Relaxed structures: Ia-3 Y2O3(110) on Pnna GeAsSe(001)

2 cells of Y2O3(110) on 3 of GeAsSe(001), with [001] along [010]; the film is strained by +2.0% and −3.7% in the plane and +1.1% along its normal. The learned potential PET-MAD placed the film on the substrate, for up to three pairs of terminations. DFT then relaxed up to 6 Å on each side of the interface, with the rest of the substrate held and the rest of the film rigid, and the same atoms of each slab alone.

The interface (48 As, 48 Ge, 120 O, 48 Se and 80 Y atoms), relaxed in r2SCAN+rVV10:
344
Lattice="0 10.1889 0 -15.2734 0 0 0 0 56" pbc="T T F"
Se -10.534 1.583 7.453
Se -5.443 1.583 7.453
Se -0.352 1.583 7.453
Se -12.373 8.609 7.45
Se -7.282 8.609 7.45
Se -2.191 8.609 7.45
As -13.125 4.232 7.728
As -8.034 4.232 7.728
As -2.943 4.232 7.728
As -14.871 5.965 7.727
As -9.78 5.965 7.727
As -4.689 5.965 7.727
Ge -11.45 0 8.935
Ge -6.359 0 8.935
Ge -1.268 0 8.935
Ge -14.243 2.556 9.127
Ge -9.152 2.556 9.127
Ge -4.061 2.556 9.127
Ge -13.752 7.64 9.128
Ge -8.661 7.64 9.128
Ge -3.57 7.64 9.128
Ge -11.453 5.096 9.331
Ge -6.362 5.096 9.331
Ge -1.27 5.096 9.331
As -13.128 0.879 10.527
As -8.037 0.879 10.527
As -2.946 0.879 10.527
As -14.868 9.315 10.533
As -9.777 9.315 10.533
As -4.686 9.315 10.533
Se -10.555 3.491 10.806
Se -5.464 3.491 10.806
Se -0.373 3.491 10.806
Se -12.348 6.698 10.806
Se -7.257 6.698 10.806
Se -2.166 6.698 10.806
Se -13.093 3.502 13.43
Se -8.002 3.502 13.43
Se -2.91 3.502 13.43
Se -14.909 6.687 13.43
Se -9.818 6.687 13.43
Se -4.726 6.687 13.43
As -10.582 0.873 13.664
As -5.491 0.873 13.664
As -0.4 0.873 13.664
As -12.328 9.316 13.664
As -7.237 9.316 13.664
As -2.146 9.316 13.664
Ge -14.001 5.094 14.915
Ge -8.91 5.094 14.915
Ge -3.818 5.094 14.915
Ge -11.678 2.547 15.091
Ge -6.587 2.547 15.091
Ge -1.496 2.547 15.091
Ge -11.232 7.642 15.091
Ge -6.141 7.642 15.091
Ge -1.05 7.642 15.091
Ge -14.001 0 15.266
Ge -8.91 0 15.266
Ge -3.818 0 15.266
As -10.582 4.222 16.517
As -5.491 4.222 16.517
As -0.4 4.222 16.517
As -12.328 5.967 16.517
As -7.237 5.967 16.517
As -2.146 5.967 16.517
Se -13.093 1.592 16.752
Se -8.002 1.592 16.752
Se -2.91 1.592 16.752
Se -14.909 8.597 16.752
Se -9.818 8.597 16.752
Se -4.726 8.597 16.752
Se -10.547 1.592 19.351
Se -5.456 1.592 19.351
Se -0.365 1.592 19.351
Se -12.363 8.597 19.351
Se -7.272 8.597 19.351
Se -2.181 8.597 19.351
As -13.128 4.222 19.586
As -8.037 4.222 19.586
As -2.945 4.222 19.586
As -14.874 5.967 19.586
As -9.783 5.967 19.586
As -4.691 5.967 19.586
Ge -11.455 0 20.837
Ge -6.364 0 20.837
Ge -1.273 0 20.837
Ge -14.224 2.547 21.012
Ge -9.133 2.547 21.012
Ge -4.041 2.547 21.012
Ge -13.778 7.642 21.012
Ge -8.687 7.642 21.012
Ge -3.595 7.642 21.012
Ge -11.455 5.094 21.188
Ge -6.364 5.094 21.188
Ge -1.273 5.094 21.188
As -13.128 0.873 22.439
As -8.037 0.873 22.439
As -2.945 0.873 22.439
As -14.874 9.316 22.439
As -9.783 9.316 22.439
As -4.691 9.316 22.439
Se -10.547 3.502 22.674
Se -5.456 3.502 22.674
Se -0.365 3.502 22.674
Se -12.363 6.687 22.674
Se -7.272 6.687 22.674
Se -2.181 6.687 22.674
Se -8.026 3.479 25.199
Se -13.024 3.516 25.268
Se -2.923 3.546 25.282
Se -14.866 6.686 25.314
Se -9.861 6.729 25.287
Se -4.681 6.767 25.411
As -0.477 0.847 25.509
As -10.533 0.83 25.616
As -5.451 0.853 25.573
As -12.317 9.32 25.593
As -7.192 9.301 25.586
As -2.206 9.283 25.585
Ge -8.943 5.069 26.678
Ge -14.022 5.038 26.783
Ge -3.802 5.099 26.82
Ge -6.612 2.574 26.881
Ge -1.458 2.615 26.919
Ge -11.653 2.543 26.955
Ge -1.023 7.628 26.963
Ge -11.205 7.666 27.019
Ge -14.067 0.023 27.107
Ge -6.102 7.697 27.084
Ge -8.834 10.142 27.215
Ge -3.826 10.165 27.239
As -12.301 5.912 28.33
As -7.287 5.93 28.295
As -10.535 4.206 28.387
As -5.52 4.207 28.352
As -2.091 5.938 28.378
Se -13.253 1.733 28.531
As -0.354 4.185 28.511
Se -7.866 1.579 28.649
Se -2.951 1.718 28.597
Se -9.836 8.618 28.721
Se -15.02 8.704 28.668
Se -4.723 8.633 28.819
O -3.68 4.422 31.135
O -0.094 5.229 31.141
Y -1.47 0.766 31.181
O -14.95 2.073 31.23
Y -9.056 5.93 31.191
O -11.38 9.512 31.204
O -7.789 0.08 31.29
Y -5.661 0.515 31.394
Y -13.247 0.568 31.421
O -7.61 4.428 31.446
Y -5.608 5.649 31.409
Y -13.246 5.693 31.417
O -7.238 7.178 31.352
O -3.528 10.139 31.433
O -11.124 5.119 31.455
O -4.065 7.14 31.549
O -15.231 9.519 31.501
Y -9.818 0.874 31.619
O -11.709 2.066 31.555
Y -2.158 5.994 31.584
O -5.555 2.112 32.789
Y -0.144 3.477 32.825
O -13.204 7.226 32.849
O -1.931 1.961 32.93
Y -7.793 8.592 32.898
O -9.565 7.08 32.959
O -9.324 2.508 33.118
Y -3.711 3.41 33.093
Y -11.32 3.504 33.106
O -1.686 7.603 33.121
Y -3.697 8.574 33.119
O -13.407 4.453 33.194
Y -11.368 8.522 33.153
O -5.762 9.544 33.222
Y -7.315 3.417 33.394
O -1.933 4.781 33.427
O -5.478 4.865 33.427
Y -14.958 8.529 33.433
O -9.618 9.888 33.48
O -13.13 9.976 33.46
Y -5.37 0.922 34.843
O -11.599 2.01 34.922
O -15.106 2.54 34.878
Y -13.017 6.005 34.853
O -3.959 7.087 34.923
O -7.465 7.616 34.911
O -11.058 4.8 34.998
O -3.417 9.898 34.997
Y -9.481 1.269 35.073
Y -1.81 1.259 35.066
O -7.859 4.78 35.124
Y -9.446 6.34 35.077
Y -1.84 6.345 35.063
O -0.229 9.89 35.149
O -7.316 1.97 35.2
O -3.805 2.504 35.179
O -14.963 7.059 35.217
O -11.452 7.574 35.211
Y -13.525 0.939 35.306
Y -5.885 6.019 35.298
O -1.737 4.788 36.64
O -9.374 9.883 36.64
Y -11.608 3.462 36.712
O -13.421 4.931 36.723
Y -3.971 8.557 36.712
O -5.785 10.026 36.723
Y -15.186 3.468 36.948
Y -7.548 3.466 36.949
O -5.505 4.424 36.875
Y -15.185 8.56 36.949
Y -7.55 8.563 36.948
O -13.141 9.518 36.875
O -9.595 2.511 37.024
O -1.959 7.606 37.024
O -1.677 2.004 37.174
Y -3.49 3.473 37.186
O -9.314 7.099 37.174
Y -11.127 8.568 37.186
O -13.365 2.147 37.257
O -5.728 7.241 37.257
Y -9.214 0.921 38.598
Y -1.578 6.015 38.598
O -11.292 4.434 38.701
O -7.773 4.942 38.701
O -3.655 9.528 38.701
O -0.137 10.036 38.701
Y -13.28 0.584 38.842
Y -5.641 0.588 38.84
O -7.241 2.143 38.76
Y -13.278 5.683 38.84
Y -5.643 5.678 38.842
O -14.877 7.237 38.76
O -4.042 2.144 38.923
O -11.679 7.239 38.923
O -15.265 4.436 38.982
O -3.51 4.948 38.981
O -7.628 9.53 38.982
O -11.147 10.043 38.981
Y -2.067 0.92 39.085
Y -9.704 6.014 39.085
O -13.194 2.149 40.425
O -5.557 7.244 40.425
O -9.601 2.004 40.51
Y -7.787 3.468 40.497
O -1.965 7.098 40.51
Y -0.15 8.562 40.497
O -1.685 2.514 40.657
Y -11.366 3.468 40.733
Y -3.731 3.471 40.734
O -9.322 7.608 40.657
Y -11.368 8.565 40.734
Y -3.729 8.562 40.733
O -5.778 4.424 40.813
O -13.415 9.519 40.813
Y -14.945 3.467 40.97
O -9.54 4.786 41.041
O -13.132 4.931 40.957
Y -7.309 8.561 40.97
O -1.903 9.881 41.041
O -5.495 10.025 40.957
Y -13.03 0.924 42.383
Y -5.393 6.019 42.383
O -3.953 1.99 42.485
O -7.471 2.498 42.484
O -3.419 4.791 42.547
O -11.59 7.084 42.485
O -15.108 7.592 42.484
O -11.056 9.886 42.547
Y -9.457 1.252 42.627
Y -1.818 1.259 42.624
Y -1.82 6.346 42.627
Y -9.455 6.353 42.624
O -0.22 4.789 42.708
O -7.856 9.884 42.708
O -14.961 1.992 42.766
O -11.442 2.503 42.767
O -7.324 7.087 42.766
O -3.806 7.598 42.767
Y -5.885 0.919 42.869
Y -13.522 6.013 42.869
O -9.374 4.787 44.2
O -1.738 9.881 44.2
Y -3.975 3.473 44.294
O -5.767 4.952 44.302
Y -11.612 8.567 44.294
O -13.404 10.046 44.302
O -13.143 4.415 44.445
O -5.506 9.509 44.445
Y -15.193 3.477 44.509
Y -7.534 3.473 44.499
Y -15.171 8.568 44.499
Y -7.557 8.572 44.509
O -1.966 2.518 44.583
O -9.602 7.613 44.583
Y -11.109 3.481 44.718
Y -3.472 8.575 44.718
O -9.306 2.007 44.754
O -5.732 2.135 44.831
O -1.67 7.101 44.754
O -13.369 7.23 44.831
Y -1.564 0.958 46.178
Y -9.201 6.052 46.178
O -14.898 2.154 46.293
O -3.651 4.477 46.277
O -0.16 4.941 46.3
O -7.262 7.248 46.293
O -11.287 9.572 46.277
O -7.797 10.036 46.3
Y -13.258 0.652 46.442
Y -5.621 5.747 46.442
Y -5.678 0.57 46.477
O -11.624 2.202 46.534
O -7.577 4.45 46.515
O -11.157 4.973 46.528
Y -13.315 5.664 46.477
O -3.987 7.297 46.534
O -15.213 9.545 46.515
O -3.52 10.068 46.528
Y -9.659 1.004 46.802
Y -2.022 6.098 46.802
O -1.991 2.037 48.014
O -5.586 2.169 47.959
Y -0.236 3.505 48.016
O -9.628 7.131 48.014
O -13.223 7.264 47.959
Y -7.873 8.6 48.016
Y -11.341 3.587 48.137
Y -3.704 8.681 48.137
O -9.29 2.752 48.248
Y -3.689 3.501 48.203
O -1.654 7.847 48.248
Y -11.326 8.595 48.203
O -13.41 4.129 48.29
O -5.773 9.223 48.29
Y -7.174 3.488 48.369
Y -14.81 8.583 48.369
O -1.934 4.762 48.544
O -5.533 4.92 48.49
O -9.571 9.857 48.544
O -13.17 10.014 48.49

The strained slab of Ia-3 Y2O3(110) alone (120 O and 80 Y atoms), relaxed in r2SCAN+rVV10:
200
Lattice="0 10.1889 0 -15.2734 0 0 0 0 30.72" pbc="T T F"
Y -1.449 0.788 6.74
O -3.719 4.402 6.669
Y -9.086 5.882 6.74
O -11.355 9.497 6.669
O -7.741 0.115 6.768
O -14.93 2.063 6.781
O -0.105 5.209 6.768
O -7.293 7.157 6.781
Y -5.636 0.541 6.949
Y -13.245 0.56 6.908
O -11.147 5.079 6.926
Y -13.273 5.636 6.949
Y -5.608 5.654 6.908
O -3.51 10.174 6.926
O -7.603 4.411 6.96
O -15.24 9.505 6.96
Y -9.795 0.853 7.106
O -11.693 2.032 7.066
Y -2.158 5.948 7.106
O -4.057 7.127 7.066
O -5.555 2.114 8.347
O -13.192 7.208 8.347
Y -0.143 3.482 8.362
Y -7.78 8.576 8.362
O -1.925 1.963 8.473
O -9.562 7.058 8.473
O -9.317 2.495 8.627
Y -3.725 3.42 8.631
Y -11.318 3.472 8.614
O -1.68 7.59 8.627
Y -11.362 8.515 8.631
Y -3.681 8.567 8.614
O -13.391 4.436 8.732
O -5.754 9.531 8.732
Y -7.316 3.418 8.914
O -5.491 4.88 8.937
Y -14.953 8.512 8.914
O -13.128 9.974 8.937
O -1.96 4.776 8.963
O -9.597 9.87 8.963
Y -5.366 0.912 10.366
O -11.59 1.994 10.434
O -15.097 2.526 10.407
Y -13.003 6.006 10.366
O -3.953 7.088 10.434
O -7.46 7.62 10.407
O -11.048 4.794 10.508
O -3.412 9.888 10.508
Y -1.805 1.245 10.591
Y -9.472 1.253 10.577
O -7.856 4.78 10.643
Y -9.441 6.339 10.591
Y -1.835 6.347 10.577
O -0.219 9.874 10.643
O -7.316 1.964 10.72
O -3.805 2.489 10.71
O -14.952 7.058 10.72
O -11.442 7.583 10.71
Y -13.519 0.927 10.809
Y -5.882 6.022 10.809
Y -11.601 3.457 12.224
O -1.73 4.783 12.152
O -13.415 4.926 12.235
Y -3.965 8.552 12.224
O -9.367 9.878 12.152
O -5.778 10.02 12.235
O -5.498 4.418 12.387
O -13.135 9.513 12.387
O -9.589 2.506 12.536
Y -15.18 3.463 12.46
Y -7.542 3.461 12.461
O -1.952 7.601 12.536
Y -15.179 8.555 12.461
Y -7.543 8.557 12.46
O -1.67 1.999 12.686
Y -3.484 3.468 12.698
O -9.307 7.093 12.686
Y -11.12 8.562 12.698
O -13.359 2.141 12.769
O -5.722 7.236 12.769
Y -9.208 0.916 14.11
Y -1.571 6.01 14.11
O -11.286 4.428 14.213
O -7.767 4.936 14.213
O -3.649 9.523 14.213
O -0.13 10.031 14.213
O -7.234 2.138 14.272
O -14.871 7.232 14.272
Y -13.273 0.578 14.354
Y -5.635 0.583 14.352
O -4.036 2.139 14.434
Y -13.272 5.677 14.352
Y -5.637 5.673 14.354
O -11.673 7.233 14.434
O -15.258 4.43 14.494
O -3.504 4.943 14.493
O -7.621 9.525 14.494
O -11.14 10.037 14.493
Y -2.061 0.914 14.597
Y -9.698 6.009 14.597
O -13.187 2.144 15.937
O -5.551 7.238 15.937
O -9.595 1.999 16.022
Y -7.78 3.462 16.009
O -1.958 7.093 16.022
Y -0.144 8.557 16.009
O -1.679 2.508 16.169
Y -11.359 3.462 16.245
Y -3.724 3.465 16.245
O -9.316 7.603 16.169
Y -11.361 8.56 16.245
Y -3.723 8.557 16.245
O -5.772 4.419 16.325
O -13.409 9.513 16.325
Y -14.939 3.461 16.482
O -13.125 4.925 16.469
Y -7.302 8.556 16.482
O -5.489 10.02 16.469
O -9.533 4.781 16.553
O -1.897 9.875 16.553
Y -13.023 0.919 17.895
Y -5.386 6.013 17.895
O -3.946 1.984 17.997
O -7.464 2.492 17.996
O -11.583 7.079 17.997
O -15.101 7.587 17.996
Y -9.451 1.247 18.139
Y -1.812 1.253 18.136
O -3.413 4.786 18.059
Y -9.448 6.348 18.136
Y -1.814 6.341 18.139
O -11.049 9.88 18.059
O -0.213 4.784 18.22
O -7.85 9.878 18.22
O -14.955 1.987 18.278
O -11.436 2.498 18.279
O -7.318 7.081 18.278
O -3.799 7.592 18.279
Y -5.879 0.914 18.381
Y -13.515 6.008 18.381
O -9.368 4.781 19.712
O -1.731 9.876 19.712
Y -3.969 3.467 19.806
O -5.76 4.946 19.813
Y -11.605 8.562 19.806
O -13.397 10.041 19.813
Y -15.187 3.472 20.021
Y -7.528 3.468 20.011
O -13.136 4.409 19.957
Y -15.164 8.562 20.011
Y -7.55 8.566 20.021
O -5.499 9.504 19.957
O -1.959 2.513 20.095
O -9.596 7.607 20.095
Y -11.102 3.476 20.23
Y -3.465 8.57 20.23
O -9.3 2.002 20.266
O -5.725 2.13 20.343
O -1.663 7.096 20.266
O -13.362 7.224 20.343
Y -1.557 0.953 21.69
Y -9.194 6.047 21.69
O -14.892 2.148 21.805
O -3.644 4.472 21.788
O -0.154 4.936 21.812
O -7.255 7.243 21.805
O -11.281 9.566 21.788
O -7.791 10.03 21.812
Y -13.252 0.647 21.954
Y -5.672 0.564 21.989
O -11.617 2.197 22.045
O -7.57 4.445 22.027
O -11.151 4.968 22.04
Y -13.308 5.659 21.989
Y -5.615 5.741 21.954
O -3.981 7.291 22.045
O -15.207 9.539 22.027
O -3.514 10.062 22.04
Y -9.652 0.998 22.314
Y -2.016 6.093 22.314
O -1.985 2.032 23.526
O -5.58 2.164 23.471
Y -0.23 3.5 23.528
O -9.621 7.126 23.526
O -13.216 7.258 23.471
Y -7.866 8.594 23.528
Y -11.335 3.581 23.648
Y -3.698 8.676 23.648
Y -3.682 3.496 23.715
Y -11.319 8.59 23.715
O -9.284 2.747 23.76
O -13.403 4.124 23.802
O -1.647 7.841 23.76
O -5.767 9.218 23.802
Y -7.167 3.483 23.881
Y -14.804 8.578 23.881
O -5.527 4.915 24.002
O -13.163 10.009 24.002
O -1.928 4.757 24.056
O -9.564 9.851 24.056

The interface (48 As, 48 Ge, 120 O, 48 Se and 80 Y atoms), relaxed in r2SCAN+rVV10:
344
Lattice="0 10.1889 0 -15.2734 0 0 0 0 56" pbc="T T F"
Se -10.534 1.583 7.486
Se -5.443 1.583 7.486
Se -0.352 1.583 7.486
Se -12.373 8.609 7.483
Se -7.282 8.609 7.483
Se -2.191 8.609 7.483
As -13.125 4.232 7.761
As -8.034 4.232 7.761
As -2.943 4.232 7.761
As -14.871 5.965 7.76
As -9.78 5.965 7.76
As -4.689 5.965 7.76
Ge -11.45 0 8.968
Ge -6.359 0 8.968
Ge -1.268 0 8.968
Ge -14.243 2.556 9.159
Ge -9.152 2.556 9.159
Ge -4.061 2.556 9.159
Ge -13.752 7.64 9.161
Ge -8.661 7.64 9.161
Ge -3.57 7.64 9.161
Ge -11.453 5.096 9.364
Ge -6.362 5.096 9.364
Ge -1.27 5.096 9.364
As -13.128 0.879 10.56
As -8.037 0.879 10.56
As -2.946 0.879 10.56
As -14.868 9.315 10.565
As -9.777 9.315 10.565
As -4.686 9.315 10.565
Se -10.555 3.491 10.839
Se -5.464 3.491 10.839
Se -0.373 3.491 10.839
Se -12.348 6.698 10.839
Se -7.257 6.698 10.839
Se -2.166 6.698 10.839
Se -13.093 3.502 13.462
Se -8.002 3.502 13.462
Se -2.91 3.502 13.462
Se -14.909 6.687 13.462
Se -9.818 6.687 13.462
Se -4.726 6.687 13.462
As -10.582 0.873 13.697
As -5.491 0.873 13.697
As -0.4 0.873 13.697
As -12.328 9.316 13.697
As -7.237 9.316 13.697
As -2.146 9.316 13.697
Ge -14.001 5.094 14.948
Ge -8.91 5.094 14.948
Ge -3.818 5.094 14.948
Ge -11.678 2.547 15.124
Ge -6.587 2.547 15.124
Ge -1.496 2.547 15.124
Ge -11.232 7.642 15.124
Ge -6.141 7.642 15.124
Ge -1.05 7.642 15.124
Ge -14.001 0 15.299
Ge -8.91 0 15.299
Ge -3.818 0 15.299
As -10.582 4.222 16.55
As -5.491 4.222 16.55
As -0.4 4.222 16.55
As -12.328 5.967 16.55
As -7.237 5.967 16.55
As -2.146 5.967 16.55
Se -13.093 1.592 16.785
Se -8.002 1.592 16.785
Se -2.91 1.592 16.785
Se -14.909 8.597 16.785
Se -9.818 8.597 16.785
Se -4.726 8.597 16.785
Se -10.547 1.592 19.384
Se -5.456 1.592 19.384
Se -0.365 1.592 19.384
Se -12.363 8.597 19.384
Se -7.272 8.597 19.384
Se -2.181 8.597 19.384
As -13.128 4.222 19.619
As -8.037 4.222 19.619
As -2.945 4.222 19.619
As -14.874 5.967 19.619
As -9.783 5.967 19.619
As -4.691 5.967 19.619
Ge -11.455 0 20.87
Ge -6.364 0 20.87
Ge -1.273 0 20.87
Ge -14.224 2.547 21.045
Ge -9.133 2.547 21.045
Ge -4.041 2.547 21.045
Ge -13.778 7.642 21.045
Ge -8.687 7.642 21.045
Ge -3.595 7.642 21.045
Ge -11.455 5.094 21.221
Ge -6.364 5.094 21.221
Ge -1.273 5.094 21.221
As -13.128 0.873 22.472
As -8.037 0.873 22.472
As -2.945 0.873 22.472
As -14.874 9.316 22.472
As -9.783 9.316 22.472
As -4.691 9.316 22.472
Se -10.547 3.502 22.707
Se -5.456 3.502 22.707
Se -0.365 3.502 22.707
Se -12.363 6.687 22.707
Se -7.272 6.687 22.707
Se -2.181 6.687 22.707
Se -13.17 3.401 25.291
Se -9.756 6.635 25.269
Se -4.675 6.584 25.319
Se -15.066 6.671 25.303
Se -8.073 3.396 25.41
Se -2.845 3.408 25.427
As -12.312 9.333 25.536
As -5.527 0.839 25.586
As -10.555 0.867 25.584
As -7.244 9.263 25.568
As -0.377 0.83 25.726
As -2.158 9.322 25.721
Ge -14.007 5.096 26.707
Ge -8.898 5.085 26.833
Ge -3.819 5.006 26.853
Ge -6.144 7.528 26.927
Ge -11.245 7.579 26.87
Ge -11.734 2.516 26.98
Ge -6.615 2.478 27.049
Ge -1.071 7.601 27.083
Ge -3.89 0.047 27.244
Ge -1.51 2.451 27.165
Ge -13.899 10.14 27.25
Ge -8.914 10.119 27.194
As -10.659 4.245 28.32
As -0.335 4.228 28.375
As -12.388 5.998 28.373
As -5.52 4.159 28.465
As -2.149 5.882 28.484
As -7.252 5.95 28.469
Se -14.728 8.412 28.648
Se -9.78 8.411 28.592
Se -4.779 8.528 28.63
Se -12.915 1.47 28.776
Se -7.99 1.457 28.752
Se -2.985 1.568 28.813
O -8.956 5.53 31.075
O -12.541 5.648 31.147
O -1.316 0.444 31.166
O -4.843 0.653 31.167
Y -6.549 9.437 31.223
Y -14.214 4.21 31.285
O -5.157 4.961 31.381
O -12.802 9.991 31.394
O -1.056 3.497 31.471
Y -10.692 4.214 31.476
Y -3.087 4.371 31.533
O -8.639 8.639 31.452
Y -3.067 9.358 31.484
Y -10.716 9.473 31.488
O -8.978 2.813 31.664
O -12.595 2.916 31.7
Y -7.238 4.281 31.675
O -1.379 7.903 31.66
Y -14.903 9.369 31.664
O -5.005 8.107 31.77
Y -9.041 6.88 32.85
Y -1.416 1.766 32.911
O -6.933 0.159 33.124
O -10.526 0.656 33.119
O -3.377 2.991 33.145
O -14.58 5.218 33.128
O -2.902 5.759 33.132
O -11.003 8.072 33.089
Y -12.687 1.329 33.209
Y -4.992 1.43 33.238
Y -12.635 6.51 33.206
Y -5.06 6.465 33.201
O -3.034 0.165 33.408
O -14.807 0.63 33.388
O -6.627 2.942 33.377
O -10.659 5.262 33.38
O -7.183 5.72 33.359
O -14.27 8.013 33.376
Y -8.56 1.722 33.496
Y -0.929 6.819 33.49
O -12.738 2.92 34.822
O -5.105 8.014 34.84
O -1.045 2.8 34.917
Y -2.85 4.269 34.947
O -8.685 7.876 34.891
Y -10.481 9.343 34.926
O -8.979 3.297 35.071
O -1.343 8.391 35.069
Y -6.909 9.342 35.146
O -12.509 0.1 35.216
Y -14.544 4.255 35.161
Y -6.933 4.262 35.16
O -4.884 5.207 35.214
Y -14.566 9.347 35.158
O -12.776 5.736 35.346
O -5.15 0.63 35.365
Y -10.985 4.258 35.368
Y -3.354 9.346 35.38
O -8.75 0.467 35.451
O -1.107 5.572 35.453
Y -12.896 1.708 36.79
Y -5.259 6.802 36.79
O -6.699 2.773 36.891
O -3.181 3.281 36.891
O -14.336 7.868 36.891
O -10.818 8.376 36.891
O -14.87 0.48 36.953
Y -8.834 2.042 37.031
Y -1.195 2.036 37.034
O -7.233 5.575 36.953
Y -8.832 7.13 37.034
Y -1.197 7.137 37.031
O -2.796 0.479 37.114
O -10.432 5.573 37.114
O -10.964 2.776 37.173
O -14.483 3.287 37.173
O -3.328 7.87 37.173
O -6.846 8.381 37.173
Y -4.767 1.703 37.276
Y -12.404 6.797 37.276
O -8.915 0.478 38.615
O -1.278 5.572 38.615
O -12.504 0.62 38.699
Y -6.681 4.246 38.688
O -4.867 5.715 38.699
Y -14.318 9.341 38.688
O -5.147 0.113 38.851
Y -10.74 4.25 38.925
Y -3.102 4.252 38.924
O -12.784 5.207 38.851
Y -10.739 9.346 38.924
Y -3.104 9.344 38.925
O -8.693 3.295 39
O -1.057 8.389 39
O -1.338 2.788 39.15
O -8.975 7.882 39.15
O -4.924 2.93 39.233
Y -14.799 4.257 39.162
O -12.56 8.025 39.233
Y -7.162 9.351 39.162
Y -9.074 1.705 40.573
Y -1.438 6.799 40.573
O -14.633 0.123 40.677
O -2.879 0.631 40.676
O -11.048 2.926 40.736
O -6.997 5.217 40.677
O -10.515 5.726 40.676
O -3.411 8.021 40.736
Y -12.647 1.372 40.816
Y -5.009 1.367 40.818
Y -12.646 6.462 40.818
Y -5.011 6.466 40.816
O -14.246 2.928 40.898
O -6.61 8.022 40.898
O -10.661 0.125 40.958
O -7.142 0.637 40.957
O -3.024 5.219 40.958
O -14.779 5.732 40.957
Y -0.948 1.703 41.06
Y -8.585 6.798 41.06
O -5.095 2.933 42.4
O -12.732 8.027 42.4
O -8.687 2.788 42.486
Y -10.502 4.252 42.472
O -1.051 7.882 42.486
Y -2.865 9.346 42.472
O -1.33 3.297 42.632
O -8.967 8.392 42.632
Y -14.558 4.254 42.709
Y -6.923 4.251 42.709
Y -14.56 9.345 42.709
Y -6.921 9.349 42.709
O -4.874 0.114 42.788
O -12.51 5.208 42.788
O -12.794 0.62 42.933
Y -3.344 4.25 42.945
O -5.157 5.714 42.933
Y -10.98 9.345 42.945
O -1.112 0.475 43.017
O -8.749 5.57 43.017
Y -5.257 1.72 44.366
O -14.333 2.753 44.446
Y -12.894 6.814 44.366
O -6.696 7.848 44.446
O -7.234 0.476 44.526
O -10.821 3.275 44.461
O -14.871 5.571 44.526
O -3.184 8.369 44.461
Y -8.821 2.035 44.582
Y -1.215 2.038 44.596
Y -8.852 7.133 44.596
Y -1.184 7.13 44.582
O -10.428 0.486 44.664
O -3.328 2.784 44.733
O -2.792 5.581 44.664
O -10.965 7.878 44.733
Y -12.386 1.702 44.804
O -6.84 3.318 44.763
Y -4.75 6.796 44.804
O -14.477 8.412 44.763
O -1.335 0.47 46.211
O -4.873 0.583 46.24
O -8.972 5.564 46.211
O -12.509 5.678 46.24
Y -14.336 4.212 46.261
Y -6.699 9.307 46.261
O -12.767 0.128 46.44
O -5.13 5.223 46.44
O -1.059 3.282 46.547
Y -10.74 4.212 46.547
O -8.695 8.376 46.547
Y -3.104 9.306 46.547
Y -3.063 4.258 46.563
Y -10.699 9.353 46.563
O -8.943 2.746 46.703
O -1.306 7.84 46.703
O -12.575 2.907 46.82
Y -7.154 4.269 46.817
O -4.938 8.001 46.82
Y -14.79 9.363 46.817
Y -1.536 1.637 48.078
O -3.434 2.826 48.114
Y -9.173 6.731 48.078
O -11.07 7.92 48.114
O -6.982 0.098 48.212
Y -12.65 1.336 48.227
O -14.619 5.192 48.212
Y -5.014 6.43 48.227
O -10.525 0.767 48.255
Y -4.986 1.349 48.273
O -2.889 5.862 48.255
Y -12.623 6.444 48.273
O -14.753 0.899 48.414
Y -8.462 1.574 48.447
O -6.676 2.854 48.403
O -7.116 5.993 48.414
Y -0.825 6.669 48.447
O -14.313 7.948 48.403
O -3.097 0.092 48.506
O -10.734 5.186 48.506
